Relaxed point defects in AsCu3S4 (I-42m)

Each is one defect in a periodic cell, named by the atoms that it adds and removes. Nearby atoms may have rearranged, and its site needn't be the most stable one. Unless it was free, the lattice is the bulk crystal's, which may come from another functional.

One S vacancy (As6Cu18S23, charge -2), loosely relaxed in r2SCAN+rVV10:
47
Lattice="2.6185 -7.8554 -5.2189 2.6185 7.8554 -5.2189 7.8554 -2.6185 5.2189" pbc="T T T"
Cu 5.215 -2.567 -7.837
Cu 8.22 -0.232 -7.586
Cu 5.025 2.958 -7.59
S 3.923 -3.935 -6.573
S 6.489 -1.195 -6.626
S 4.034 1.241 -6.643
Cu 5.571 -4.937 -5.517
As 7.882 -2.562 -5.266
Cu 5.146 5.152 -5.284
As 2.638 -2.606 -5.206
Cu 5.266 0.029 -5.193
As 7.831 2.557 -5.2
As 2.732 -7.78 -5.105
S 11.794 -3.937 -4.002
S 6.59 -3.875 -3.877
S 3.94 -1.27 -3.9
S 9.203 -1.28 -3.897
S 3.885 3.923 -3.898
S 6.463 1.317 -3.817
Cu 7.972 -5.155 -2.667
Cu 10.524 -2.629 -2.685
Cu 5.263 -2.545 -2.655
Cu 2.524 -0.091 -2.634
Cu 7.86 -0.006 -2.634
Cu 10.397 2.553 -2.643
Cu 7.79 5.18 -2.619
Cu 5.095 2.616 -2.525
S 6.64 -6.472 -1.389
S 9.172 -9.292 -1.315
S 4.009 -3.892 -1.337
S 9.225 -3.884 -1.308
S 1.2 -1.348 -1.317
S 6.552 -1.3 -1.296
S 3.823 1.204 -1.313
S 9.134 1.272 -1.299
S 6.525 3.86 -1.313
Cu 7.848 -7.906 -0.099
Cu 7.853 -2.632 0.03
As 10.468 -0.077 -0.015
As 5.248 -0.013 0.038
Cu 7.832 2.573 -0.019
S 3.86 -1.389 1.244
S 9.117 -6.586 1.265
S 6.514 -3.949 1.297
S 9.095 -1.332 1.374
S 6.599 1.308 1.367
Cu 7.814 -0.043 2.677

One Cu vacancy (As6Cu17S24, charge -1), relaxed in r2SCAN+rVV10:
47
Lattice="2.6185 -7.8554 -5.2189 2.6185 7.8554 -5.2189 7.8554 -2.6185 5.2189" pbc="T T T"
As 5.247 -0.009 -10.417
Cu 5.253 -2.608 -7.792
Cu 7.825 -0.035 -7.805
Cu 5.217 2.6 -7.787
S 3.899 -3.911 -6.523
S 6.571 -1.348 -6.466
S 3.896 1.328 -6.463
As 7.863 -2.626 -5.253
Cu 5.249 -5.244 -5.217
As 2.632 -2.619 -5.171
Cu 10.45 -0.02 -5.208
As 2.633 2.621 -5.248
As 7.853 2.608 -5.196
S 3.923 -1.309 -3.983
S 6.544 1.324 -4.01
S 3.917 -6.554 -3.885
S 6.57 -3.913 -3.919
S 11.791 -3.898 -3.88
S 9.136 -1.337 -3.894
S 3.902 3.935 -3.909
Cu 5.212 -2.601 -2.664
Cu 2.632 -0.031 -2.653
Cu 7.848 0.061 -2.661
Cu 5.252 2.608 -2.67
Cu 7.86 -5.224 -2.597
Cu 10.461 -2.591 -2.566
S 6.534 -1.275 -1.362
S 9.191 -9.19 -1.299
S 6.518 -6.529 -1.32
S 9.193 -3.963 -1.3
S 3.97 -3.946 -1.323
S 1.293 -1.29 -1.323
S 3.955 1.278 -1.343
S 9.174 1.311 -1.317
S 6.545 3.914 -1.332
Cu 2.631 -2.628 0.001
Cu 7.858 -2.6 -0.012
As 5.252 -0.002 -0.015
Cu 7.877 2.625 0.014
S 9.164 -6.565 1.314
S 6.549 -3.916 1.302
S 3.942 -1.284 1.31
S 9.177 -1.274 1.298
S 6.53 1.306 1.319
Cu 7.86 -5.233 2.586
Cu 5.252 -2.612 2.603
Cu 7.849 0.008 2.611

One As vacancy (As5Cu18S24, charge -5), relaxed in r2SCAN+rVV10:
47
Lattice="2.6185 -7.8554 -5.2189 2.6185 7.8554 -5.2189 7.8554 -2.6185 5.2189" pbc="T T T"
Cu 5.13 -2.59 -7.87
S 3.953 -4.012 -6.573
S 6.55 -1.356 -6.56
S 3.937 1.32 -6.609
Cu 5.269 0.012 -5.27
Cu 5.095 -5.336 -5.16
As 2.676 -2.619 -5.231
As 7.859 -2.643 -5.155
As 2.633 2.588 -5.217
Cu 5.181 5.263 -5.238
S 11.843 -3.846 -3.956
S 3.825 -6.651 -3.947
S 6.444 -4.035 -3.907
S 9.29 -1.232 -3.935
S 6.519 1.298 -3.881
S 3.92 3.943 -3.873
S 4.023 -1.198 -3.847
Cu 5.15 -7.811 -2.657
Cu 2.686 -5.247 -2.709
Cu 10.482 -2.683 -2.654
Cu 7.845 -5.231 -2.603
Cu 5.232 -2.638 -2.616
Cu 7.917 -0.02 -2.645
Cu 5.204 2.62 -2.592
Cu 2.585 -0.068 -2.543
S 6.669 -1.399 -1.38
S 9.248 -9.201 -1.315
S 6.551 -6.596 -1.336
S 3.877 -3.914 -1.31
S 9.109 -3.887 -1.312
S 1.273 -1.286 -1.266
S 3.905 1.323 -1.272
S 9.178 1.312 -1.32
S 6.544 3.939 -1.325
Cu 7.973 -7.877 -0.109
As 5.271 -5.216 0.01
As 5.241 -0.045 0.021
Cu 7.963 2.699 0.037
Cu 7.859 -2.631 0.079
S 9.128 -6.55 1.308
S 6.583 1.41 1.275
S 6.566 -3.878 1.429
S 3.816 -1.367 1.392
S 9.174 -1.303 1.38
Cu 7.929 -5.182 2.641
Cu 7.751 -0.017 2.563
Cu 5.27 -2.521 2.661

One interstitial S atom (As6Cu18S25, charge -2), loosely relaxed in r2SCAN+rVV10:
49
Lattice="2.6185 -7.8554 -5.2189 2.6185 7.8554 -5.2189 7.8554 -2.6185 5.2189" pbc="T T T"
Cu 5.579 -2.576 -7.863
Cu 5.123 2.66 -7.792
S 6.627 -1.22 -6.47
S 3.846 1.321 -6.521
S 4.692 -4.367 -6.409
As 2.732 -2.693 -5.215
As 7.909 -2.583 -5.207
Cu 5.177 0.027 -5.171
As 7.781 2.621 -5.197
Cu 5.772 -5.663 -4.483
S 4.086 3.967 -4.111
S 11.911 -3.892 -3.904
S 9.218 -1.309 -3.895
S 6.594 -3.753 -3.772
S 3.814 -1.201 -3.834
S 6.516 1.284 -3.829
S 3.888 -6.514 -3.734
S 11.415 -6.374 -2.811
Cu 5.344 -7.819 -2.633
Cu 7.776 -5.303 -2.642
Cu 10.479 -2.693 -2.617
Cu 5.125 -2.503 -2.598
Cu 7.866 -0.041 -2.589
Cu 2.502 0.141 -2.571
Cu 5.246 2.688 -2.641
Cu 10.375 2.668 -2.539
S 3.521 1.809 -1.463
S 9.063 -8.978 -1.407
S 3.929 -3.939 -1.385
S 9.192 -4.065 -1.34
S 6.604 -1.416 -1.305
S 1.209 -1.195 -1.34
S 9.124 1.299 -1.284
S 6.571 4.003 -1.341
S 6.53 -6.519 -1.225
As 5.071 -0.026 -0.416
Cu 2.665 -2.493 -0.165
Cu 7.828 -2.85 -0.083
As 10.436 -10.296 -0.03
As 10.422 0.005 0.026
Cu 7.888 -7.754 0.087
Cu 7.823 2.662 0.061
S 6.228 1.268 1.031
S 9.067 -1.485 1.14
S 3.931 -1.254 1.198
S 6.479 -3.942 1.338
S 9.13 -6.406 1.401
Cu 7.436 -0.331 2.054
Cu 5.23 -2.519 2.528

One interstitial Cu atom (As6Cu19S24, charge +1), relaxed in r2SCAN+rVV10:
49
Lattice="2.6185 -7.8554 -5.2189 2.6185 7.8554 -5.2189 7.8554 -2.6185 5.2189" pbc="T T T"
Cu 5.235 -2.602 -7.823
Cu 5.23 2.59 -7.818
S 3.939 -3.939 -6.462
S 6.581 -1.322 -6.537
S 3.895 1.309 -6.515
Cu 5.361 -5.299 -5.171
As 7.876 -2.614 -5.228
Cu 5.264 -0.012 -5.216
Cu 10.483 -0.013 -5.198
As 2.617 2.61 -5.215
As 7.859 2.61 -5.22
Cu 5.21 5.199 -5.226
As 2.623 -2.647 -5.052
S 11.837 -3.849 -3.956
S 3.938 -6.522 -3.911
S 6.579 -3.896 -3.914
S 3.945 -1.305 -3.867
S 9.151 -1.321 -3.899
S 6.554 1.337 -3.914
S 3.888 3.923 -3.903
Cu 10.486 -5.237 -2.668
Cu 5.24 -7.841 -2.63
Cu 7.85 -5.218 -2.594
Cu 5.226 -2.656 -2.62
Cu 10.446 -2.615 -2.599
Cu 2.615 0.007 -2.628
Cu 7.863 0.016 -2.629
Cu 5.233 2.648 -2.632
Cu 10.435 2.631 -2.589
S 6.521 -1.301 -1.375
S 3.962 1.277 -1.369
S 9.183 -9.158 -1.341
S 6.534 -6.538 -1.31
S 3.943 -3.972 -1.318
S 1.299 -1.291 -1.346
S 9.178 1.273 -1.308
S 6.526 3.96 -1.331
S 9.177 -3.949 -1.222
As 5.192 -0.066 -0.068
As 0.065 0.063 -0.068
Cu 7.772 -2.545 0.041
Cu 7.872 2.626 -0.012
S 6.528 -3.938 1.315
S 3.905 -1.317 1.286
S 9.17 -1.292 1.304
S 6.482 1.285 1.254
S 9.129 -6.561 1.383
Cu 5.242 -2.599 2.585
Cu 7.851 0.023 2.572

One interstitial As atom (As7Cu18S24, charge +1), loosely relaxed in r2SCAN+rVV10:
49
Lattice="2.6185 -7.8554 -5.2189 2.6185 7.8554 -5.2189 7.8554 -2.6185 5.2189" pbc="T T T"
As 5.201 0.04 -10.366
Cu 5.354 -2.689 -7.75
Cu 7.991 -0.126 -7.807
S 3.948 1.284 -6.563
S 6.655 -1.36 -6.466
S 4.207 -3.789 -6.161
Cu 5.057 5.115 -5.439
As 2.673 2.592 -5.272
As 7.769 2.641 -5.258
As 7.924 -2.687 -5.173
Cu 5.237 -0.053 -5.205
Cu 10.401 0.049 -5.173
Cu 5.345 -5.393 -5.061
S 3.921 3.91 -3.952
S 6.698 -4.036 -3.854
S 3.901 -1.361 -3.872
S 9.224 -1.377 -3.872
S 6.55 1.301 -3.929
S 4.025 -6.677 -3.81
S 11.922 -3.99 -3.82
S 9.643 -6.083 -3.407
Cu 2.602 -5.328 -2.748
Cu 5.197 -2.826 -2.747
Cu 7.82 -0.086 -2.669
Cu 5.244 2.607 -2.658
Cu 10.308 2.593 -2.675
Cu 7.597 5.212 -2.739
Cu 10.517 -2.73 -2.597
Cu 2.471 -0.175 -2.64
Cu 7.909 -5.152 -2.323
S 8.907 -8.928 -1.571
S 3.707 1.355 -1.559
S 6.318 -1.314 -1.522
S 3.857 -4.003 -1.415
S 6.49 -6.502 -1.296
S 1.108 -1.33 -1.349
S 9.119 1.205 -1.336
S 6.556 3.867 -1.316
S 9.13 -3.736 -1.092
As 4.905 0.002 -0.274
Cu 7.953 2.624 -0.029
As 10.412 -5.186 0.06
Cu 7.609 -2.339 0.058
S 3.666 -1.417 1.047
S 6.435 -3.907 1.288
S 9.248 -1.284 1.303
S 9.12 -6.536 1.355
As 6.527 -0.359 1.578
Cu 8.481 0.202 2.828

S in place of one Cu atom (As6Cu17S25, charge +1), loosely relaxed in r2SCAN+rVV10:
48
Lattice="2.6185 -7.8554 -5.2189 2.6185 7.8554 -5.2189 7.8554 -2.6185 5.2189" pbc="T T T"
S 5.129 1.793 -8.44
Cu 5.183 -2.598 -7.743
Cu 8.071 -0.14 -7.657
S 4.265 0.951 -6.89
S 6.649 -1.404 -6.483
S 3.852 -3.864 -6.446
Cu 5.192 5.21 -5.26
Cu 5.3 -5.145 -5.218
As 7.945 -2.634 -5.171
As 13.042 -2.602 -5.155
Cu 5.355 -0.048 -5.184
As 2.633 2.568 -5.132
S 4.433 -6.794 -3.981
S 11.767 -4.074 -3.999
S 6.555 -3.815 -3.871
S 9.221 -1.265 -3.871
S 3.9 -1.184 -3.864
S 6.585 1.349 -3.922
S 3.849 3.996 -3.855
Cu 10.448 -2.766 -2.742
Cu 5.198 2.623 -2.707
Cu 7.868 -5.107 -2.575
Cu 5.134 -2.578 -2.578
Cu 7.892 0.025 -2.596
Cu 2.51 0.082 -2.58
Cu 7.824 5.217 -2.584
Cu 10.318 2.704 -2.529
S 9.08 -9.177 -1.29
S 6.571 -6.438 -1.287
S 3.894 -3.987 -1.332
S 9.169 -3.806 -1.277
S 1.233 -1.271 -1.312
S 6.511 -1.248 -1.331
S 3.957 1.323 -1.337
S 6.512 3.894 -1.347
S 9.183 1.264 -1.249
Cu 7.754 2.534 -0.063
Cu 7.894 -7.751 0.031
As 5.219 -5.158 -0.013
As 5.239 0.024 0.009
As 10.424 -5.104 0.068
Cu 7.832 -2.514 0.052
S 9.049 -6.251 1.308
S 6.515 -3.866 1.319
S 3.978 -1.362 1.272
S 9.042 -1.169 1.436
S 6.493 1.351 1.371
Cu 7.73 0.084 2.745

Cu in place of one S atom (As6Cu19S23, charge +1), loosely relaxed in r2SCAN+rVV10:
48
Lattice="2.6185 -7.8554 -5.2189 2.6185 7.8554 -5.2189 7.8554 -2.6185 5.2189" pbc="T T T"
Cu 5.18 -2.622 -7.851
Cu 8.117 -0.168 -7.638
Cu 5.06 2.877 -7.636
S 3.874 -3.96 -6.561
S 6.536 -1.337 -6.582
S 3.919 1.294 -6.577
Cu 5.5 -5.003 -5.44
Cu 5.19 5.167 -5.27
As 2.645 -2.612 -5.222
As 7.88 -2.599 -5.234
Cu 5.236 0.002 -5.243
As 7.832 2.591 -5.178
As 2.722 -7.781 -5.122
S 11.801 -3.916 -3.98
S 6.588 -3.856 -3.874
S 3.911 -1.306 -3.912
S 9.155 -1.298 -3.917
S 6.502 1.311 -3.884
S 3.894 3.901 -3.913
Cu 4.07 -6.403 -3.774
Cu 10.502 -2.619 -2.686
Cu 7.948 -5.177 -2.636
Cu 5.262 -2.531 -2.622
Cu 2.532 -0.078 -2.644
Cu 7.851 -0.002 -2.62
Cu 5.138 2.587 -2.561
Cu 10.441 2.57 -2.613
Cu 7.827 5.195 -2.603
S 6.566 -6.454 -1.378
S 4.014 -3.927 -1.353
S 9.188 -9.252 -1.305
S 9.236 -3.92 -1.309
S 1.233 -1.317 -1.297
S 6.536 -1.271 -1.285
S 3.86 1.202 -1.317
S 9.173 1.252 -1.3
S 6.483 3.911 -1.324
Cu 7.829 -7.881 -0.075
Cu 7.868 -2.634 0.016
As 5.234 -0.012 0.025
As 10.467 -0.026 0.007
Cu 7.84 2.599 -0.029
S 9.153 -6.554 1.254
S 6.525 -3.962 1.306
S 3.891 -1.357 1.267
S 9.164 -1.294 1.316
S 6.534 1.295 1.317
Cu 7.787 -0.051 2.6

Cu in place of one S atom (As6Cu19S23, charge -1), relaxed in r2SCAN+rVV10:
48
Lattice="2.6185 -7.8554 -5.2189 2.6185 7.8554 -5.2189 7.8554 -2.6185 5.2189" pbc="T T T"
As 5.234 -0.03 -10.403
Cu 5.848 0.659 -8.249
Cu 5.143 -2.538 -7.882
S 6.385 -1.007 -6.829
S 4.238 1.196 -6.758
S 3.908 -3.899 -6.555
Cu 5.558 -4.936 -5.5
As 7.837 -2.574 -5.283
As 2.664 -2.581 -5.19
Cu 10.418 -0.092 -5.236
As 7.81 2.576 -5.163
Cu 5.087 5.141 -5.234
Cu 5.303 -0.01 -5.082
S 11.661 -4.039 -4.118
S 6.648 -3.93 -3.853
S 9.199 -1.407 -3.865
S 3.775 3.894 -3.899
S 3.947 -1.293 -3.848
S 6.495 1.353 -3.785
Cu 10.608 -2.668 -2.653
Cu 5.332 -2.578 -2.651
Cu 2.495 -0.064 -2.653
Cu 7.889 -0.036 -2.676
Cu 10.41 2.487 -2.668
Cu 7.997 -5.169 -2.563
Cu 7.762 5.177 -2.623
Cu 5.039 2.631 -2.532
Cu 5.622 -7.97 -2.392
Cu 2.497 -4.828 -2.375
S 1.19 -1.377 -1.356
S 9.119 -9.284 -1.32
S 6.644 -6.44 -1.277
S 9.273 -3.867 -1.275
S 4.046 -3.831 -1.255
S 6.56 -1.273 -1.287
S 3.824 1.184 -1.301
S 9.136 1.237 -1.287
S 6.478 3.863 -1.297
Cu 7.723 2.463 -0.082
As 10.438 -0.126 -0.037
As 5.218 -0.046 0.03
Cu 7.855 -2.634 0.058
S 9.185 -6.577 1.238
S 6.498 -3.978 1.319
S 3.844 -1.366 1.262
S 9.065 -1.257 1.405
S 6.512 1.265 1.369
Cu 7.774 -0.003 2.729

Cu in place of one S atom (As6Cu19S23, charge -3), loosely relaxed in r2SCAN+rVV10:
48
Lattice="2.6185 -7.8554 -5.2189 2.6185 7.8554 -5.2189 7.8554 -2.6185 5.2189" pbc="T T T"
Cu 5.246 -2.354 -7.879
Cu 5.168 2.798 -7.367
S 4.008 -3.881 -6.745
S 6.657 -1.156 -6.621
S 3.885 1.203 -6.582
Cu 5.484 -5.033 -5.626
As 2.772 -7.668 -5.195
As 7.68 -2.716 -5.215
Cu 5.3 0.034 -5.227
Cu 5.002 5.46 -4.987
Cu 10.789 -0.257 -4.903
S 11.829 -3.829 -4.093
S 3.965 -1.384 -4.025
S 9.104 -1.379 -3.982
Cu 4.118 -6.313 -3.86
S 6.559 1.384 -3.896
S 3.842 3.996 -3.807
S 5.698 -4.891 -3.439
Cu 10.452 -2.654 -2.753
Cu 2.644 -0.062 -2.737
Cu 7.809 -0.06 -2.7
Cu 5.251 2.733 -2.659
Cu 5.06 -2.805 -2.642
Cu 10.446 2.573 -2.562
Cu 7.761 -5.458 -2.516
Cu 5.596 -7.716 -2.31
S 6.592 -1.567 -1.606
S 9.143 -3.984 -1.504
S 3.991 1.255 -1.47
S 9.27 -9.125 -1.357
S 9.101 1.222 -1.355
S 6.532 4.083 -1.377
S 1.27 -1.236 -1.34
S 3.739 -3.652 -0.99
S 6.872 -6.691 -0.853
As 10.466 -5.312 -0.083
Cu 7.836 -2.726 -0.128
As 5.306 -0.062 -0.131
Cu 7.837 2.679 -0.098
As 5.294 -5.181 -0.029
As 10.467 -0.013 -0.017
S 9.132 -1.364 1.201
S 6.494 1.381 1.217
S 6.578 -3.881 1.381
S 3.87 -1.115 1.356
S 9.274 -6.618 1.527
Cu 7.871 0.054 2.441
Cu 5.25 -2.47 2.542

Cu in place of one As atom (As5Cu19S24, charge -4), loosely relaxed in r2SCAN+rVV10:
48
Lattice="2.6185 -7.8554 -5.2189 2.6185 7.8554 -5.2189 7.8554 -2.6185 5.2189" pbc="T T T"
Cu 5.159 -2.62 -7.84
Cu 7.797 0.013 -7.846
S 3.948 -4.009 -6.553
S 6.541 -1.349 -6.558
S 3.93 1.306 -6.579
Cu 5.255 -0.004 -5.261
As 2.655 -2.636 -5.206
As 7.863 -2.65 -5.171
As 2.635 2.614 -5.222
Cu 5.167 -5.264 -5.144
S 3.885 -6.584 -3.888
S 6.462 -3.976 -3.858
S 11.773 -3.913 -3.903
S 9.261 -1.257 -3.919
S 4.007 -1.219 -3.859
S 6.494 1.29 -3.891
S 3.926 3.966 -3.879
Cu 2.641 -5.241 -2.65
Cu 7.896 -0.001 -2.657
Cu 7.84 -5.232 -2.601
Cu 10.466 -2.653 -2.613
Cu 5.222 -2.596 -2.584
Cu 2.61 -0.012 -2.606
Cu 5.187 2.619 -2.606
S 9.215 -9.195 -1.364
S 6.658 -1.364 -1.358
S 6.549 3.93 -1.359
S 6.537 -6.582 -1.336
S 3.896 -3.925 -1.315
S 9.128 -3.916 -1.311
S 1.292 -1.284 -1.341
S 3.891 1.331 -1.273
S 9.161 1.312 -1.325
Cu 7.922 -7.893 -0.094
As 5.259 -5.217 0.028
Cu 2.573 -2.598 -0.028
Cu 7.88 -2.626 0.049
As 5.242 -0.026 0
Cu 7.904 2.67 -0.016
Cu 10.467 5.217 -0.002
S 9.113 -6.589 1.311
S 3.829 -1.334 1.347
S 9.166 -1.273 1.346
S 6.552 1.394 1.277
S 6.601 -3.863 1.411
Cu 7.896 -5.225 2.614
Cu 5.248 -2.551 2.594
Cu 7.77 0.018 2.554

Cu in place of one As atom (As5Cu19S24, charge -3, atomic moments summing to 0.8 μB), loosely relaxed in r2SCAN+rVV10:
48
Lattice="2.6185 -7.8554 -5.2189 2.6185 7.8554 -5.2189 7.8554 -2.6185 5.2189" pbc="T T T"
Cu 5.167 -2.619 -7.846
S 6.558 -1.347 -6.568
S 3.918 1.309 -6.585
S 3.935 -3.978 -6.541
Cu 5.262 0.012 -5.265
Cu 5.175 -5.274 -5.162
As 2.649 -2.641 -5.192
As 7.856 -2.639 -5.189
As 2.626 2.596 -5.219
S 3.894 -6.564 -3.89
S 6.497 -3.963 -3.882
S 11.794 -3.903 -3.906
S 9.216 -1.288 -3.902
S 3.992 -1.236 -3.886
S 6.533 1.328 -3.913
S 3.909 3.952 -3.892
Cu 2.639 -5.238 -2.652
Cu 5.186 -7.837 -2.648
Cu 7.848 -5.231 -2.595
Cu 10.464 -2.665 -2.625
Cu 5.229 -2.599 -2.601
Cu 2.609 -0.032 -2.604
Cu 7.885 0.004 -2.632
Cu 5.188 2.622 -2.612
S 9.207 -9.181 -1.349
S 6.53 -6.572 -1.333
S 3.916 -3.935 -1.323
S 9.153 -3.933 -1.284
S 1.285 -1.287 -1.332
S 6.611 -1.334 -1.333
S 3.922 1.304 -1.277
S 9.181 1.303 -1.315
S 6.532 3.94 -1.342
Cu 7.88 -7.905 -0.075
Cu 2.573 -2.622 -0.054
As 5.27 -5.212 0.006
Cu 0.005 0.004 -0.008
As 5.235 -0.025 0.034
Cu 7.917 2.674 -0.009
Cu 7.863 -2.631 0.054
S 9.117 -6.591 1.306
S 3.834 -1.342 1.33
S 6.551 1.388 1.272
S 6.577 -3.881 1.426
S 9.163 -1.274 1.365
Cu 7.907 -5.223 2.609
Cu 5.247 -2.544 2.607
Cu 7.77 0.024 2.568

As in place of one S atom (As7Cu18S23, charge -1), loosely relaxed in r2SCAN+rVV10:
48
Lattice="2.6185 -7.8554 -5.2189 2.6185 7.8554 -5.2189 7.8554 -2.6185 5.2189" pbc="T T T"
Cu 5.263 -2.582 -7.856
Cu 7.904 -0.048 -7.748
S 3.928 -3.915 -6.619
S 3.944 1.34 -6.564
S 6.607 -1.353 -6.522
Cu 5.243 -5.172 -5.289
As 2.65 -7.816 -5.175
As 2.658 -2.638 -5.224
As 7.892 -2.647 -5.201
Cu 5.264 -0.003 -5.23
S 11.779 -3.928 -3.953
S 6.567 -3.942 -3.919
S 3.925 -1.304 -3.909
S 9.187 -1.324 -3.909
S 6.563 1.347 -3.915
S 3.905 3.916 -3.927
As 3.993 -6.465 -3.784
Cu 7.863 -0.013 -2.651
Cu 7.86 -5.228 -2.593
Cu 2.53 -5.121 -2.62
Cu 5.229 -2.634 -2.641
Cu 10.484 -2.625 -2.613
Cu 2.617 -0.004 -2.588
Cu 5.179 2.614 -2.633
Cu 10.377 2.652 -2.569
S 6.547 -1.322 -1.357
S 9.175 -9.198 -1.324
S 6.555 -6.523 -1.271
S 9.22 -3.97 -1.303
S 3.935 -3.916 -1.292
S 1.241 -1.296 -1.321
S 9.173 1.239 -1.315
S 3.971 1.251 -1.315
S 6.517 3.918 -1.334
Cu 7.924 -7.87 0.019
As 5.234 -5.226 -0.01
Cu 2.598 -2.583 -0.006
Cu 7.836 -2.62 -0.014
As 5.257 -0.034 -0.004
As 10.47 -0.049 0.002
Cu 7.85 2.575 -0.01
S 9.115 -6.435 1.307
S 6.508 -3.93 1.3
S 3.946 -1.296 1.307
S 9.156 -1.332 1.329
S 6.517 1.291 1.311
Cu 5.233 -2.608 2.598
Cu 7.831 -0.021 2.576

As in place of one Cu atom (As7Cu17S24, charge +2), loosely relaxed in r2SCAN+rVV10:
48
Lattice="2.6185 -7.8554 -5.2189 2.6185 7.8554 -5.2189 7.8554 -2.6185 5.2189" pbc="T T T"
Cu 5.228 -2.57 -7.779
Cu 7.865 -0.018 -7.763
As 5.22 2.608 -7.725
S 4.238 0.904 -6.688
S 3.858 -3.87 -6.537
S 6.652 -1.404 -6.478
Cu 5.239 -5.131 -5.205
As 7.946 -2.675 -5.211
Cu 5.199 5.21 -5.199
Cu 5.349 -0.163 -5.065
As 7.983 2.524 -5.095
As 2.63 2.567 -5.129
S 11.785 -4.053 -4.018
S 9.181 -1.256 -3.951
S 6.575 -3.849 -3.894
S 3.869 3.956 -3.864
S 4.097 -6.449 -3.783
S 3.859 -1.316 -3.829
S 6.563 1.291 -3.84
Cu 10.534 -2.603 -2.819
Cu 7.707 5.174 -2.707
Cu 7.927 -5.114 -2.601
Cu 5.21 -2.593 -2.588
Cu 7.903 -0.027 -2.552
Cu 2.541 0.059 -2.638
Cu 5.157 2.594 -2.647
Cu 10.472 2.613 -2.581
S 9.078 -9.301 -1.417
S 6.556 -6.467 -1.396
S 9.229 -3.756 -1.379
S 1.291 -1.284 -1.313
S 6.511 -1.28 -1.287
S 9.247 1.24 -1.288
S 3.884 1.311 -1.3
S 6.539 3.84 -1.347
S 4.097 -3.926 -1.119
Cu 7.828 -7.912 -0.178
As 10.429 -5.124 -0.066
Cu 7.82 2.503 -0.075
Cu 7.875 -2.567 0.046
As 5.204 0.024 0.004
As 10.382 5.187 -0.044
S 8.913 -6.324 0.983
S 3.88 -1.264 1.301
S 6.506 1.327 1.33
S 6.562 -3.905 1.355
S 9.069 -1.2 1.405
Cu 7.71 0.05 2.71
